Relaxed structures from a DFT study of N2 adsorbed on Mo(110) precovered with 7.1 NH per nm²

They can include metastable forms and reference structures, such as a clean host or a free molecule. Learned potentials proposed many of the starting structures, and made any amorphous part.

A slab (H8Mo64N10), relaxed in rev-vdW-DF2 with the first 32 atoms held:
82
Lattice="10.9074 0 0 -3.6358 10.2836 0 0 0 22.5" pbc="T T F"
Mo 0 0 6
Mo 2.727 0 6
Mo 5.454 0 6
Mo 8.181 0 6
Mo -0.909 2.571 6
Mo 1.818 2.571 6
Mo 4.545 2.571 6
Mo 7.272 2.571 6
Mo -1.818 5.142 6
Mo 0.909 5.142 6
Mo 3.636 5.142 6
Mo 6.363 5.142 6
Mo -2.727 7.713 6
Mo 0 7.713 6
Mo 2.727 7.713 6
Mo 5.454 7.713 6
Mo 0.909 1.285 8.226
Mo 3.636 1.285 8.226
Mo 6.363 1.285 8.226
Mo 9.089 1.285 8.226
Mo 0 3.856 8.226
Mo 2.727 3.856 8.226
Mo 5.454 3.856 8.226
Mo 8.181 3.856 8.226
Mo -0.909 6.427 8.226
Mo 1.818 6.427 8.226
Mo 4.545 6.427 8.226
Mo 7.272 6.427 8.226
Mo -1.818 8.998 8.226
Mo 0.909 8.998 8.226
Mo 3.636 8.998 8.226
Mo 6.363 8.998 8.226
Mo 5.441 0.02 10.42
Mo 4.522 2.55 10.398
Mo 9.952 2.554 10.446
Mo 6.384 5.139 10.444
Mo 0.901 5.165 10.444
Mo -2.684 7.714 10.45
Mo 2.778 7.724 10.437
Mo -0.913 10.263 10.413
Mo 1.8 2.576 10.511
Mo 7.243 2.566 10.524
Mo -1.81 5.131 10.45
Mo 3.634 5.123 10.482
Mo 0.025 7.724 10.492
Mo 5.5 7.693 10.511
Mo -3.627 10.271 10.462
Mo 4.528 10.281 10.464
Mo 0.9 1.244 12.631
Mo 3.624 1.198 12.649
Mo 5.249 3.785 12.584
Mo 2.019 6.498 12.632
Mo 1.022 8.937 12.637
Mo 3.589 9.05 12.626
Mo 9.115 1.303 12.733
Mo -0.181 3.705 12.695
Mo 2.554 3.968 12.697
Mo 8.013 3.958 12.703
Mo -0.741 6.308 12.704
Mo 4.7 6.436 12.691
Mo 7.551 6.54 12.679
Mo 6.333 9.014 12.719
Mo 6.354 1.277 12.77
Mo -1.747 9.009 12.789
N 0.91 5.135 13.786
N 6.323 5.185 13.755
N 7.75 2.275 13.934
N -0.297 7.958 13.923
N 4.875 8.111 13.932
N 2.201 0.409 13.981
N -0.35 2.137 14.017
N 3.841 2.975 13.961
N 7.695 8.13 14.009
N 4.869 2.184 14.159
H 0.962 5.141 14.814
H 6.288 5.142 14.784
H 7.617 2.345 14.95
H -0.174 7.902 14.941
H 2.247 0.474 15.005
H -0.347 2.103 15.042
H 4.953 8.086 14.954
H 7.702 8.099 15.035

A slab (H8Mo64N10), relaxed in rev-vdW-DF2 with the first 32 atoms held:
82
Lattice="10.9074 0 0 -3.6358 10.2836 0 0 0 22.5" pbc="T T F"
Mo 0 0 6
Mo 2.727 0 6
Mo 5.454 0 6
Mo 8.181 0 6
Mo -0.909 2.571 6
Mo 1.818 2.571 6
Mo 4.545 2.571 6
Mo 7.272 2.571 6
Mo -1.818 5.142 6
Mo 0.909 5.142 6
Mo 3.636 5.142 6
Mo 6.363 5.142 6
Mo -2.727 7.713 6
Mo 0 7.713 6
Mo 2.727 7.713 6
Mo 5.454 7.713 6
Mo 0.909 1.285 8.226
Mo 3.636 1.285 8.226
Mo 6.363 1.285 8.226
Mo 9.089 1.285 8.226
Mo 0 3.856 8.226
Mo 2.727 3.856 8.226
Mo 5.454 3.856 8.226
Mo 8.181 3.856 8.226
Mo -0.909 6.427 8.226
Mo 1.818 6.427 8.226
Mo 4.545 6.427 8.226
Mo 7.272 6.427 8.226
Mo -1.818 8.998 8.226
Mo 0.909 8.998 8.226
Mo 3.636 8.998 8.226
Mo 6.363 8.998 8.226
Mo 0.013 0.002 10.426
Mo 2.712 0.002 10.444
Mo 9.992 2.547 10.435
Mo 4.517 2.601 10.437
Mo 0.943 5.107 10.414
Mo 6.336 5.157 10.399
Mo 2.76 7.716 10.437
Mo 5.447 7.7 10.443
Mo 5.454 0.019 10.505
Mo 1.826 2.605 10.463
Mo 7.277 2.558 10.518
Mo -1.805 5.126 10.508
Mo 3.616 5.13 10.466
Mo 0.011 7.7 10.51
Mo 8.17 7.691 10.481
Mo 4.556 10.272 10.468
Mo 0.824 1.206 12.576
Mo 5.445 3.948 12.611
Mo 8.067 3.922 12.62
Mo -0.717 6.319 12.621
Mo 4.704 6.477 12.611
Mo 0.94 9.014 12.636
Mo 3.484 1.199 12.711
Mo 6.269 1.324 12.664
Mo -0.166 3.589 12.708
Mo 2.534 3.946 12.746
Mo 7.426 6.439 12.725
Mo 2.018 6.601 12.693
Mo 6.393 9.014 12.652
Mo 8.992 1.24 12.813
Mo -1.775 8.987 12.809
Mo 3.693 9.047 12.844
N 0.897 5.126 13.741
N 3.885 3.021 13.919
N 4.972 2.319 14.041
N 9.24 2.983 14.026
N -2.006 7.216 13.976
N 5.196 7.953 13.978
N 2.186 8.163 14.044
N -0.308 9.863 14.032
N -3.252 10.016 13.972
N 7.522 0.456 14.06
H 0.903 5.134 14.771
H 9.148 3.015 15.047
H -2.035 7.207 15.003
H 5.26 7.921 15.003
H -3.295 10.074 14.996
H 7.419 0.56 15.078
H 2.117 8.204 15.067
H -0.218 9.892 15.055

A slab (H8Mo64N10), relaxed in rev-vdW-DF2 with the first 32 atoms held:
82
Lattice="10.9074 0 0 -3.6358 10.2836 0 0 0 22.5" pbc="T T F"
Mo 0 0 6
Mo 2.727 0 6
Mo 5.454 0 6
Mo 8.181 0 6
Mo -0.909 2.571 6
Mo 1.818 2.571 6
Mo 4.545 2.571 6
Mo 7.272 2.571 6
Mo -1.818 5.142 6
Mo 0.909 5.142 6
Mo 3.636 5.142 6
Mo 6.363 5.142 6
Mo -2.727 7.713 6
Mo 0 7.713 6
Mo 2.727 7.713 6
Mo 5.454 7.713 6
Mo 0.909 1.285 8.226
Mo 3.636 1.285 8.226
Mo 6.363 1.285 8.226
Mo 9.089 1.285 8.226
Mo 0 3.856 8.226
Mo 2.727 3.856 8.226
Mo 5.454 3.856 8.226
Mo 8.181 3.856 8.226
Mo -0.909 6.427 8.226
Mo 1.818 6.427 8.226
Mo 4.545 6.427 8.226
Mo 7.272 6.427 8.226
Mo -1.818 8.998 8.226
Mo 0.909 8.998 8.226
Mo 3.636 8.998 8.226
Mo 6.363 8.998 8.226
Mo 8.162 0.001 10.433
Mo 4.51 2.613 10.446
Mo 9.985 2.554 10.402
Mo 0.907 5.145 10.378
Mo 6.343 5.172 10.428
Mo 2.742 7.716 10.399
Mo 2.694 0.009 10.466
Mo 5.423 0.032 10.481
Mo 10.897 0 10.501
Mo 1.798 2.599 10.508
Mo 7.248 2.595 10.484
Mo 3.592 5.15 10.496
Mo 9.094 5.125 10.481
Mo 0.004 7.707 10.487
Mo 5.449 7.71 10.503
Mo 8.165 7.703 10.504
Mo 6.229 1.356 12.627
Mo -0.162 3.708 12.629
Mo 8.078 3.892 12.624
Mo 5.457 3.958 12.608
Mo 0.937 9.022 12.611
Mo 0.727 1.194 12.73
Mo 3.449 1.203 12.707
Mo 8.907 1.299 12.7
Mo 2.548 3.944 12.712
Mo -0.696 6.312 12.651
Mo 7.431 6.437 12.736
Mo 1.954 6.618 12.655
Mo 4.679 6.552 12.726
Mo 3.578 9.119 12.714
Mo -1.771 8.954 12.799
Mo 6.305 9.058 12.802
N 0.946 5.122 13.763
N 3.897 3.056 13.925
N -0.657 2.26 13.996
N 4.952 2.289 14.003
N -1.977 7.212 13.98
N 6.102 7.337 14.009
N 3.256 7.47 13.999
N -3.12 9.874 14.034
N -0.291 9.854 14.006
N 4.898 10.035 14.027
H 0.962 5.1 14.791
H -0.683 2.22 15.021
H -2.045 7.25 15.003
H 6.075 7.39 15.034
H 3.286 7.536 15.023
H -0.235 9.883 15.031
H -3.164 9.914 15.059
H 4.884 10.061 15.053

A slab (H8Mo64N10), relaxed in rev-vdW-DF2 with the first 32 atoms held:
82
Lattice="10.9074 0 0 -3.6358 10.2836 0 0 0 22.5" pbc="T T F"
Mo 0 0 6
Mo 2.727 0 6
Mo 5.454 0 6
Mo 8.181 0 6
Mo -0.909 2.571 6
Mo 1.818 2.571 6
Mo 4.545 2.571 6
Mo 7.272 2.571 6
Mo -1.818 5.142 6
Mo 0.909 5.142 6
Mo 3.636 5.142 6
Mo 6.363 5.142 6
Mo -2.727 7.713 6
Mo 0 7.713 6
Mo 2.727 7.713 6
Mo 5.454 7.713 6
Mo 0.909 1.285 8.226
Mo 3.636 1.285 8.226
Mo 6.363 1.285 8.226
Mo 9.089 1.285 8.226
Mo 0 3.856 8.226
Mo 2.727 3.856 8.226
Mo 5.454 3.856 8.226
Mo 8.181 3.856 8.226
Mo -0.909 6.427 8.226
Mo 1.818 6.427 8.226
Mo 4.545 6.427 8.226
Mo 7.272 6.427 8.226
Mo -1.818 8.998 8.226
Mo 0.909 8.998 8.226
Mo 3.636 8.998 8.226
Mo 6.363 8.998 8.226
Mo 4.546 2.57 10.437
Mo 7.254 2.556 10.433
Mo 0.905 5.195 10.444
Mo -0.006 7.762 10.425
Mo 4.528 10.242 10.433
Mo 0.01 0.008 10.472
Mo 2.713 0.009 10.471
Mo 5.431 0.035 10.493
Mo 1.8 2.62 10.486
Mo 9.986 2.576 10.46
Mo 3.669 5.103 10.468
Mo 6.396 5.136 10.472
Mo 9.082 5.146 10.461
Mo -2.726 7.72 10.455
Mo 2.724 7.712 10.467
Mo 5.465 7.666 10.455
Mo 8.905 1.111 12.613
Mo 1.901 6.413 12.614
Mo 3.475 1.342 12.684
Mo 0.691 1.406 12.678
Mo 8.269 3.582 12.66
Mo 5.526 3.816 12.656
Mo 2.639 3.929 12.674
Mo -0.029 4.08 12.663
Mo 7.429 6.31 12.675
Mo 4.577 6.457 12.719
Mo -0.817 6.705 12.676
Mo 6.373 8.865 12.73
Mo 3.669 8.986 12.657
Mo -1.856 9.156 12.71
Mo 6.296 1.202 12.769
Mo 0.934 9.015 12.777
N 10.024 2.495 13.747
N 9.055 5.213 13.743
N 5.941 5.463 13.91
N -3.316 10.036 13.944
N 3.899 3.009 14.011
N 0.66 7.31 13.998
N 4.947 8.086 14.003
N 2.399 9.847 14.011
N -0.444 9.991 13.962
N 4.994 2.316 14.127
H 9.976 2.499 14.776
H 9.085 5.151 14.771
H 5.989 5.38 14.933
H 0.692 7.3 15.024
H 4.932 8.034 15.028
H 2.379 9.884 15.036
H -3.346 10.121 14.967
H -0.483 10.104 14.983

A slab (H8Mo64N8), relaxed in rev-vdW-DF2 with the first 32 atoms held:
80
Lattice="10.9074 0 0 -3.6358 10.2836 0 0 0 22.5" pbc="T T F"
Mo 0 0 6
Mo 2.727 0 6
Mo 5.454 0 6
Mo 8.181 0 6
Mo -0.909 2.571 6
Mo 1.818 2.571 6
Mo 4.545 2.571 6
Mo 7.272 2.571 6
Mo -1.818 5.142 6
Mo 0.909 5.142 6
Mo 3.636 5.142 6
Mo 6.363 5.142 6
Mo -2.727 7.713 6
Mo 0 7.713 6
Mo 2.727 7.713 6
Mo 5.454 7.713 6
Mo 0.909 1.285 8.226
Mo 3.636 1.285 8.226
Mo 6.363 1.285 8.226
Mo 9.089 1.285 8.226
Mo 0 3.856 8.226
Mo 2.727 3.856 8.226
Mo 5.454 3.856 8.226
Mo 8.181 3.856 8.226
Mo -0.909 6.427 8.226
Mo 1.818 6.427 8.226
Mo 4.545 6.427 8.226
Mo 7.272 6.427 8.226
Mo -1.818 8.998 8.226
Mo 0.909 8.998 8.226
Mo 3.636 8.998 8.226
Mo 6.363 8.998 8.226
Mo 5.439 0.009 10.399
Mo 4.533 2.554 10.414
Mo 9.955 2.554 10.449
Mo -1.81 5.134 10.444
Mo 0.904 5.17 10.442
Mo -2.682 7.725 10.449
Mo 2.776 7.725 10.439
Mo 4.536 10.277 10.449
Mo 2.75 0.011 10.458
Mo 1.789 2.581 10.483
Mo 7.252 2.561 10.497
Mo 3.642 5.117 10.464
Mo 6.37 5.12 10.464
Mo 0.016 7.722 10.494
Mo 5.502 7.692 10.509
Mo -3.622 10.274 10.466
Mo 0.913 1.257 12.63
Mo 5.265 3.774 12.65
Mo 2.673 3.901 12.603
Mo 2 6.464 12.612
Mo 3.574 9.041 12.605
Mo 3.622 1.224 12.663
Mo 6.315 1.254 12.68
Mo 9.094 1.308 12.724
Mo -0.158 3.718 12.688
Mo 8.042 3.972 12.699
Mo -0.754 6.311 12.719
Mo 4.669 6.404 12.708
Mo 7.534 6.535 12.677
Mo 1.001 8.946 12.651
Mo 6.311 9.008 12.717
Mo -1.788 8.974 12.783
N 0.965 5.097 13.791
N 6.338 5.174 13.781
N 7.641 2.271 13.908
N -0.326 7.961 13.928
N 4.842 8.093 13.92
N 2.232 0.407 13.97
N -0.369 2.136 14.004
N 7.659 8.121 14.021
H 1.031 5.09 14.817
H 6.311 5.162 14.811
H 7.563 2.345 14.929
H -0.199 7.911 14.946
H 4.903 8.073 14.943
H 2.243 0.413 14.995
H -0.363 2.11 15.03
H 7.641 8.081 15.048
